Relaxed surfaces of Ag6Ge4Sn3Si3P12 (R3)

Miller indices refer to the conventional cell with roughly a = 14.7 Å, c = 9.0 Å. A slab's termination, or an adsorbate's site, needn't be the most stable one. Unless it was free, the lattice is the bulk crystal's, which may come from another functional.

A (10-11) slab (12 Ag, 8 Ge, 24 P, 6 Si and 6 Sn atoms), relaxed in r2SCAN+rVV10 with the first 22 atoms held:
56
Lattice="8.9836 0 0 -2.9874 8.4723 0 0 0 27.6633" pbc="T T F"
P 2.38 6.377 10.957
Sn 1.766 2.474 11.558
P 5.222 7.274 12.641
Ge 7.484 1.021 12.7
Si -1.5 7.382 12.724
P 5.159 1.061 12.769
P -0.715 5.278 12.803
Ag 4.168 3.4 13.117
Ag 1.821 5.054 13.113
P -0.682 2.186 14.546
Ag 1.84 2.556 14.579
Sn 6.67 4.225 14.58
Ag 4.161 5.886 14.554
Sn 1.746 7.688 14.567
P -0.757 8.468 14.567
Ag 4.137 3.41 16.014
Ag 1.798 5.02 15.988
P 5.176 1.102 16.318
Ge 7.505 1.056 16.408
P -0.746 5.271 16.402
P 5.216 7.309 16.408
Si -1.523 7.399 16.404
P 2.051 6.356 6.948
P 5.26 3.964 7.049
Sn 7.703 3.175 7.317
Sn 0.472 8.381 7.304
Ag 4.51 6.34 7.597
Ag 1.053 1.497 7.722
Ag 7.615 0.534 8.797
Ag -2.004 7.402 8.825
P -0.768 5.227 8.903
P 5.143 1.019 9.022
Si 4.553 3.208 8.979
Ge 1.562 5.401 8.951
P 2.299 3.187 9.092
Ge 4.712 6.63 10.372
P -0.707 2.084 10.81
P 5.131 4.305 10.905
Ge 7.458 4.269 10.867
P -0.74 8.448 10.901
Si 1.525 8.463 10.91
Ge 1.763 2.517 17.619
P 2.151 0.185 18.131
P -0.555 2.202 18.201
P 5.284 4.211 18.22
P 2.173 6.235 18.202
Ge 1.485 8.453 18.26
Si -1.417 4.283 18.36
Sn 4.633 6.667 18.9
Si 4.305 2.834 19.629
Ag 7.37 0.83 19.882
P 2.156 3.121 19.932
Ag -1.741 7.212 19.858
P -0.848 5.014 20.346
P 4.986 0.892 20.361
Ge 1.525 5.416 20.378

A (10-11) slab (12 Ag, 8 Ge, 24 P, 6 Si and 6 Sn atoms), relaxed in r2SCAN+rVV10 with the first 22 atoms held:
56
Lattice="8.9836 0 0 -2.9874 8.4723 0 0 0 27.684" pbc="T T F"
P 2.235 3.053 11.198
Si 4.496 3.161 11.282
P -0.816 5.313 11.326
Ge 1.509 5.272 11.258
P 5.282 1.057 11.361
Ag 7.817 0.833 11.671
Ag -1.807 7.651 11.675
Sn 3.682 0.004 13.138
Ag 1.174 1.665 13.111
Sn 7.742 3.467 13.125
P 5.239 4.247 13.125
P 2.327 6.437 13.104
Ag 4.849 6.807 13.137
Ag 7.795 0.799 14.546
Ag -1.838 7.661 14.572
P -0.799 5.353 14.876
P 5.251 1.05 14.96
P 2.228 3.088 14.966
Si 4.473 3.178 14.962
Ge 1.53 5.308 14.966
Ge 4.726 6.677 16.221
P -0.699 2.074 16.699
P 5.192 0.975 7.307
Ge 7.557 1.351 7.275
P -0.98 5.173 7.467
P 5.184 7.489 7.502
Ag 3.928 3.02 7.846
Ag 1.439 4.745 7.831
Si -1.721 7.161 8.037
Ge 1.601 2.386 8.968
Ge 4.565 0.11 9.304
Si -1.464 4.231 9.439
P 2.356 6.384 9.39
P 2.207 0.104 9.467
P -0.725 2.097 9.478
P 5.259 4.301 9.51
Sn 4.829 6.811 10.034
Si 4.494 0.005 16.812
Ge -1.499 4.249 16.79
P 5.145 4.329 16.781
P 2.379 6.385 16.846
P -0.747 8.417 16.779
Sn 1.757 2.414 17.415
P 5.294 7.376 18.503
P 5.173 0.96 18.716
Ge 7.499 1.11 18.703
Si -1.423 7.409 18.715
P -0.811 5.242 18.763
Ag 4.06 3.205 18.925
Ag 1.677 4.868 18.935
Ag 4.1 5.776 20.017
Ag 1.466 2.085 20.208
Sn 6.471 4.118 20.446
Sn 1.694 7.443 20.38
P 7.976 2.033 20.732
P -0.775 8.176 20.668

A (11-20) slab (12 Ag, 8 Ge, 24 P, 6 Si and 6 Sn atoms), relaxed in r2SCAN+rVV10 with the first 21 atoms held:
56
Lattice="8.9836 0 0 -3.0089 8.4875 0 0 0 27.6374" pbc="T T F"
Si 7.483 1.071 11.285
P -0.746 5.311 11.27
Si -1.5 7.441 11.257
P 5.219 7.425 11.278
P 5.222 1.052 11.42
Ag 4.161 3.403 11.663
Ag 1.798 5.078 11.694
P 2.38 0.045 13.04
P -0.715 2.193 13.066
Ag 1.821 2.573 13.105
Sn 6.67 4.258 13.088
Ag 4.137 5.907 13.075
Ge 1.717 7.827 13.101
Ag 4.168 3.405 14.534
Ag 1.84 5.093 14.533
P 5.123 1.017 14.842
Ge 7.458 1.042 14.918
P -0.682 5.25 14.87
P 5.176 7.327 14.92
Ge -1.478 7.428 14.914
Sn 1.766 2.52 16.117
P 5.057 0.882 7.293
Ge 4.71 3.245 7.27
P -0.9 4.9 7.348
P 2.334 3.047 7.474
Ag -1.692 7.166 7.744
Ag 7.431 0.736 7.767
Ge 1.294 4.996 7.936
Sn 4.757 6.621 8.795
Ge 4.542 0.068 9.358
Si 7.438 4.26 9.408
P 2.222 0.096 9.466
P -0.684 2.177 9.522
P 5.204 4.151 9.456
P 2.273 6.34 9.521
Sn 1.825 2.583 10.034
P 5.155 4.234 16.744
P 2.229 0.036 16.829
P -0.709 2.074 16.825
Ge 7.469 4.256 16.801
P 2.208 6.349 16.767
Si 1.466 8.474 16.75
Sn 4.698 6.706 17.382
P 5.128 1.007 18.64
P 2.295 3.276 18.587
Si 4.561 3.195 18.678
Si 1.513 5.401 18.739
P -0.753 5.204 18.794
Ag 7.606 0.675 18.933
Ag -1.971 7.447 18.94
Ag 1.034 1.597 19.924
Ge 7.649 3.27 20.154
Ag 4.492 6.318 20.157
Sn 0.454 8.361 20.355
P 5.415 3.972 20.548
P 2.012 6.304 20.669

A (01-12) slab (18 Ag, 12 Ge, 36 P, 9 Si and 9 Sn atoms), relaxed in r2SCAN+rVV10 with the first 28 atoms held:
84
Lattice="8.9836 0 0 0 14.6657 0 0 0 26.6215" pbc="T T F"
P 8.185 5.513 11.444
Ge 1.53 5.519 11.545
P 8.228 9.156 11.542
Si 1.509 9.177 11.558
Ag 1.174 1.438 11.764
Ag 1.18 13.232 11.766
Ge 4.726 7.333 11.944
Sn 3.682 0.013 12.619
Si 4.473 3.674 12.608
P 2.38 7.394 12.649
P 2.172 11.033 12.636
Ge 4.497 10.964 12.596
P 2.228 3.598 12.656
Ag 7.795 1.407 13.439
Ag 7.837 13.233 13.454
Ge 7.458 5.516 13.646
P 5.123 5.592 13.622
P 5.314 12.897 13.611
P 5.251 1.831 13.671
P 5.222 9.013 13.657
Si 7.483 9.148 13.675
Ag 1.149 0.026 14.268
P 8.284 3.588 14.664
P 8.226 11.012 14.726
P 8.269 7.368 14.797
Sn 1.766 4.317 15.125
Sn 1.746 10.336 15.117
Ag 1.821 7.329 15.178
Ge 7.662 12.933 6.847
P 5.287 13.589 7.249
P 5.348 1.166 7.414
Ge 1.958 0.003 7.768
Ge 1.718 3.575 7.932
Si 7.452 1.617 7.994
Sn 0.903 7.38 8.022
Si 1.584 11.047 8.118
Ag 7.323 5.941 8.17
Ag 7.383 8.788 8.179
P 8.28 3.622 8.319
P 8.28 11.092 8.313
P 8.618 14.521 8.336
P 2.193 5.506 9.302
P 2.237 1.744 9.436
P 2.162 9.21 9.387
P 2.196 12.868 9.395
Ge 4.518 12.922 9.381
Si 4.463 1.719 9.493
Ag 4.666 5.887 9.509
Ag 4.639 8.754 9.489
Ag 6.891 7.366 10.427
P 5.368 10.991 10.401
P 5.296 3.606 10.461
P 5.274 0.015 10.671
Sn 7.807 2.993 10.843
Sn 7.84 11.666 10.778
Ag 7.8 14.634 10.848
P 2.23 1.812 15.804
Si 4.484 1.884 15.787
P 2.177 12.843 15.757
Ge 4.495 12.802 15.775
Ag 4.18 5.807 15.937
Ag 4.189 8.849 15.929
Ge 7.829 14.648 16.175
P 5.469 0.056 16.712
P 5.168 3.695 16.923
Ge 7.511 3.673 16.892
P 5.234 10.918 16.941
Si 7.5 10.957 16.887
Sn 6.878 7.353 17.038
Ag 1.548 5.684 17.607
Ag 1.543 8.985 17.611
P 8.106 12.919 17.838
P 8.206 1.663 17.854
Si 1.483 1.841 17.99
Ge 1.465 12.83 18.034
Ag 3.763 7.343 18.111
P 8.087 5.456 18.216
P 8.072 9.271 18.2
Ag 4.425 0.008 18.915
P 2.012 3.692 19.12
Sn 4.361 2.756 19.248
P 2.102 10.905 19.169
Sn 4.403 11.924 19.209
P 2.022 0.073 19.31

A (3-1-21) slab (18 Ag, 12 Ge, 36 P, 9 Si and 9 Sn atoms), relaxed in r2SCAN+rVV10 with the first 28 atoms held:
84
Lattice="8.9836 0 0 0.0215 14.692 0 0 0 26.5902" pbc="T T F"
Ag 1.189 7.341 11.436
Sn 1.242 4.321 11.539
Ge 1.27 10.425 11.589
P 3.745 3.645 11.93
P 3.733 7.33 11.92
P 3.616 11.006 11.994
Ag 1.829 14.663 12.376
P 6.755 5.568 12.944
P 6.657 1.737 13.006
Si 4.51 5.489 12.986
Si 4.487 9.17 12.994
P 6.752 9.167 12.968
P 6.711 12.88 13.043
Ag 4.134 1.433 13.22
Ag 4.176 13.229 13.2
P 0.699 7.313 13.938
P 0.774 11.07 13.9
P 0.799 3.562 13.999
Si 7.497 11.019 14.026
Ge 7.453 3.647 14.054
Sn 8.31 14.681 14.055
Sn 7.217 7.349 14.799
Ag 1.838 1.411 14.889
Ag 1.835 13.228 14.863
Ge 1.526 5.469 15.1
Ge 1.5 9.178 15.061
P 3.825 9.177 15.141
P 3.86 5.41 15.154
Sn 7.551 12.006 7.377
P 1.017 14.612 7.439
P 0.881 10.966 7.527
Ag 7.567 0.076 7.689
Ge 7.586 2.66 7.686
P 0.661 3.634 7.69
P 3.839 9.172 8.44
P 3.782 5.412 8.474
Ag 8.111 7.472 8.618
Si 1.476 1.782 8.655
P 3.74 1.814 8.733
Si 1.523 12.77 8.667
P 3.774 12.88 8.705
Ag 1.326 5.679 9.061
Ag 1.412 9.058 9.12
P 6.689 3.74 9.633
Sn 5.042 7.282 9.61
Si 4.403 3.717 9.737
P 6.779 10.931 9.66
Ge 4.435 10.931 9.763
P 6.589 14.653 9.891
Sn 4.087 14.672 10.516
Ag 7.786 5.792 10.68
Ge 7.488 1.877 10.848
Ag 7.968 9.02 10.796
P 0.823 1.811 10.86
P 0.877 12.742 10.889
Ge 7.532 12.761 10.872
Ag 4.196 0.108 15.782
Sn 4.203 11.687 15.778
Ge 4.225 3.081 15.876
P 6.721 0.017 16.006
P 6.708 11.084 16.195
P 6.551 3.598 16.256
Ag 4.947 7.323 16.315
Si 7.557 12.973 17.147
Si 7.45 1.742 17.222
P 0.71 1.848 17.198
Ag 7.258 5.846 17.23
Ag 7.273 8.796 17.236
P 0.785 12.9 17.189
P 0.785 5.485 17.331
P 0.801 9.17 17.303
P 3.416 0.21 18.241
P 3.713 3.57 18.164
P 3.687 11.027 18.292
Si 1.438 3.615 18.458
Ag 4.527 5.878 18.543
Sn 2.057 7.33 18.647
Ag 4.616 8.727 18.587
Ge 1.276 11.079 18.685
Ge 4.575 13.076 18.721
Sn 0.966 0.018 19.102
P 6.742 1.142 19.305
P 6.762 13.586 19.253
Ge 4.359 1.81 19.701

A (0001) slab (24 Ag, 16 Ge, 48 P, 12 Si and 12 Sn atoms), relaxed in r2SCAN+rVV10 with the first 56 atoms held:
112
Lattice="14.6657 0 0 7.3329 12.7009 0 0 0 24.9103" pbc="T T F"
Ge 7.333 4.234 10.202
Ag 13.259 7.626 10.585
Ag 16.098 7.67 10.585
Ag 14.64 10.106 10.585
Si 5.489 1.073 10.912
Ge 9.147 1.088 10.893
Ge 3.702 4.235 10.893
Si 10.992 4.217 10.912
Si 5.517 7.411 10.912
Ge 9.15 7.377 10.893
Ag 1.434 0.832 11.218
Ag 13.228 0.826 11.218
Sn 14.653 3.475 11.186
Ag 7.337 11.043 11.218
Sn 10.349 10.974 11.186
Sn 18.995 10.952 11.186
P 16.435 5.345 11.576
P 11.077 8.496 11.576
P 16.485 11.56 11.576
P 3.633 2.057 11.707
P 11.068 2.117 11.707
P 7.272 2.258 11.65
P 9.074 5.169 11.65
P 5.653 5.274 11.65
P 12.835 5.305 11.654
P 7.298 8.526 11.707
P 18.319 8.463 11.654
P 12.843 11.634 11.654
Ge 14.666 8.467 13.203
Ag 14.64 1.639 13.587
Ag 8.765 11.904 13.587
Ag 20.592 11.859 13.587
Si 12.822 5.306 13.914
Ge 16.48 5.322 13.895
Ge 11.035 8.469 13.895
Si 18.325 8.451 13.914
Si 12.85 11.644 13.914
Ge 16.483 11.611 13.895
Sn 4.329 2.485 14.188
Sn 10.349 2.507 14.188
Ag 7.337 2.576 14.22
Ag 5.895 5.059 14.22
Ag 8.767 5.066 14.22
Sn 7.32 7.709 14.188
P 11.077 0.029 14.578
P 1.819 3.093 14.578
P 9.102 9.579 14.578
P 7.298 0.059 14.709
P 12.843 3.167 14.656
P 10.966 6.291 14.709
P 3.735 6.351 14.709
P 14.605 6.492 14.652
P 16.407 9.402 14.652
P 12.986 9.507 14.652
P 20.168 9.539 14.656
P 10.987 12.696 14.656
Ge 0 0 7.223
Ge 10.981 0.062 7.392
Ge 1.896 3.16 7.392
Ge 9.121 9.479 7.392
Sn 11.773 6.79 7.849
Sn 17.564 6.801 7.849
Sn 14.659 11.811 7.849
Ag 5.828 3.388 8.216
Ag 8.818 3.354 8.216
Ag 7.353 5.959 8.216
Si 12.922 3.117 8.39
Ag 14.663 6.764 8.393
Ag 13.192 9.321 8.393
Ag 16.142 9.316 8.393
Si 20.171 9.632 8.39
Si 10.904 12.653 8.39
P 9.07 0.922 8.546
P 3.596 4.385 8.546
P 9.332 7.394 8.546
P 5.553 0.908 8.627
P 12.881 0.961 8.609
P 1.725 1.065 8.609
P 14.766 4.253 8.574
P 11.103 4.355 8.627
P 5.342 7.438 8.627
P 10.966 10.488 8.574
P 7.393 10.675 8.609
P 18.265 10.661 8.574
Ag 5.807 3.339 16.613
Ag 8.871 3.359 16.613
Ag 7.321 6.002 16.613
Ge 0 0 16.918
Si 12.854 3.282 16.947
Si 20.062 9.491 16.947
Si 11.081 12.628 16.947
Ge 16.488 3.25 16.959
Ge 9.237 9.498 16.959
Ge 18.273 12.654 16.959
Sn 11.567 6.656 17.249
Ag 14.651 6.743 17.177
Sn 17.784 6.689 17.249
Ag 13.18 9.342 17.177
Ag 16.166 9.317 17.177
Sn 14.647 12.057 17.249
P 1.893 1.014 17.711
P 12.841 1.132 17.711
P 7.265 10.555 17.711
P 5.451 1.075 17.821
P 9.139 1.109 17.832
P 3.724 4.231 17.832
P 11.01 4.183 17.821
P 14.624 4.306 17.844
P 5.538 7.443 17.821
P 9.135 7.36 17.832
P 18.29 10.511 17.844
P 11.083 10.584 17.844

A (21-31) slab (18 Ag, 12 Ge, 36 P, 9 Si and 9 Sn atoms), relaxed in r2SCAN+rVV10 with the first 28 atoms held:
84
Lattice="8.9836 0 0 -0.0215 14.692 0 0 0 26.5638" pbc="T T F"
P 2.189 1.763 11.436
Ge 4.518 1.854 11.482
P 2.273 5.595 11.503
P 2.242 9.193 11.503
Ge 4.475 12.837 11.525
P 2.15 12.906 11.484
Ag 4.808 5.905 11.727
Ag 4.786 8.78 11.755
P 8.226 0.015 12.546
Ge 1.462 3.673 12.533
P 8.111 3.69 12.455
Sn 0.673 7.374 12.553
Si 1.488 11.045 12.555
P 8.207 11.021 12.565
Sn 1.746 0.016 13.327
Ag 7.155 5.913 13.381
Ag 7.124 8.809 13.365
Si 7.46 1.854 13.612
Si 7.462 12.866 13.636
P 5.216 1.858 13.701
P 5.201 12.783 13.744
Ag 4.828 7.376 14.222
Sn 4.754 4.356 14.31
Ge 4.704 10.46 14.345
P 2.305 7.344 14.592
P 2.359 11.101 14.645
P 2.288 3.593 14.711
Ag 4.161 0.006 15.128
P 4.967 12.864 6.896
P 4.981 1.909 7.019
Ge 7.61 8.833 7.095
P 5.208 9.111 7.242
P 5.07 5.503 7.265
Ge 7.16 6.316 7.733
Ag 7.143 13.349 7.893
Ag 7.197 1.573 8.023
Sn 3.634 14.672 8.14
P 2.155 3.677 8.237
P 2.064 11.008 8.174
Ge 4.391 11.081 8.216
Si 4.393 3.602 8.321
P 2.093 7.349 8.285
Sn 4.554 7.422 8.995
Ag 1.103 1.516 9.087
Ag 1.11 13.199 9.075
Si 1.514 5.463 9.369
P 8.201 9.144 9.424
Si 1.453 9.235 9.367
P 8.242 5.371 9.534
Sn 7.769 11.598 10.034
Ge 7.663 3.136 10.123
Ag 7.85 14.685 10.154
P 5.2 14.678 10.286
P 5.334 3.743 10.422
P 5.28 10.971 10.436
Ag 7.197 7.348 10.909
Ge 1.459 5.495 15.749
P 8.129 5.563 15.744
P 8.199 13.016 15.705
Ag 1.7 1.446 15.815
P 8.176 1.803 15.755
Ge 1.528 9.224 15.773
P 8.177 9.159 15.776
Ag 1.727 13.241 15.802
P 5.174 10.975 16.706
P 5.356 3.61 16.868
Si 7.65 3.676 16.896
P 5.225 7.446 16.884
Ge 7.527 11.131 16.851
Sn 6.815 -0.001 17.146
Ag 4.084 1.471 17.446
Si 4.387 5.507 17.409
Ag 4.141 13.209 17.421
Sn 7.75 7.336 17.642
P 2.271 5.121 17.951
P 2.324 9.384 17.959
Ag 1.699 0.037 18.226
Si 4.597 9.295 18.152
Ge 1.574 2.705 18.361
Sn 1.788 11.911 18.585
Ag 1.392 7.273 18.678
P 8.397 3.245 18.895
P 8.253 11.82 19.023
P 8.347 14.062 19.095

A (10-10) slab (18 Ag, 12 Ge, 36 P, 9 Si and 9 Sn atoms), relaxed in r2SCAN+rVV10 with the first 28 atoms held:
84
Lattice="9.005 0 0 0 14.6657 0 0 0 26.5836" pbc="T T F"
P 5.176 9.152 11.434
P 5.255 5.51 11.507
Si 7.514 5.517 11.518
Ge 7.495 9.15 11.484
Ag 7.187 13.259 11.732
Ag 7.187 1.432 11.777
Sn 1.785 7.32 11.816
Ge 0.8 0 12.574
Si 1.511 3.659 12.558
P 8.256 3.654 12.569
P 8.309 7.298 12.633
Ge 1.491 11.035 12.576
P 8.178 11.077 12.603
Ag 4.819 1.434 13.406
Ag 4.819 13.228 13.4
P 2.249 1.741 13.509
P 2.253 5.502 13.646
Si 4.512 5.489 13.647
P 2.249 12.986 13.614
P 2.174 9.102 13.686
Ge 4.493 9.147 13.662
Ag 7.187 14.64 14.213
P 5.307 3.633 14.631
P 5.307 11.068 14.691
P 5.25 7.272 14.833
Sn 7.788 4.329 15.059
Ag 7.82 7.337 15.15
Sn 7.788 10.349 15.081
Ge 4.586 1.758 6.861
P 2.238 1.059 7.3
P 2.344 13.486 7.436
Sn 8.026 14.659 7.506
Ge 7.629 3.654 7.91
Ag 4.662 5.951 8.035
Si 7.685 11.071 8.031
Si 4.459 13.076 8.039
Ge 7.035 7.334 8.099
Ag 4.606 8.735 8.078
P 5.571 0.199 8.338
P 5.233 3.584 8.288
P 5.373 11.088 8.317
P 8.162 9.147 9.229
P 8.129 5.576 9.336
Ge 1.473 1.732 9.435
P 8.187 1.827 9.404
Ag 1.651 5.86 9.399
Ag 1.691 8.784 9.364
P 8.236 12.831 9.414
Si 1.447 12.916 9.485
Ag 4.005 7.295 10.264
P 2.343 3.664 10.438
P 2.333 11.032 10.365
P 2.218 14.619 10.715
Ag 4.787 0.036 10.83
Sn 4.828 3.011 10.754
Sn 4.8 11.685 10.842
P 8.174 1.831 15.723
Ge 1.479 1.866 15.71
Si 1.493 12.801 15.734
P 8.249 12.83 15.774
Ag 1.133 5.826 15.904
Ag 1.117 8.877 15.952
Sn 4.898 14.653 16.1
P 2.39 14.627 16.707
Ge 4.543 3.736 16.85
P 2.254 10.982 16.844
Si 4.529 10.956 16.814
P 2.204 3.759 16.899
Ge 4.428 7.34 17.047
Ag 7.63 5.604 17.594
Ag 7.599 9.047 17.596
P 5.176 1.783 17.942
P 5.261 12.807 17.873
Ge 7.516 1.827 18.025
Si 7.532 12.747 17.977
Ag 0.746 7.329 18.128
P 5.097 9.231 18.12
P 5.145 5.513 18.199
Ag 1.426 14.646 18.943
P 8.14 10.945 19.141
Sn 1.431 2.723 19.178
P 8.143 3.741 19.198
Sn 1.473 11.903 19.207
P 8.019 14.549 19.278
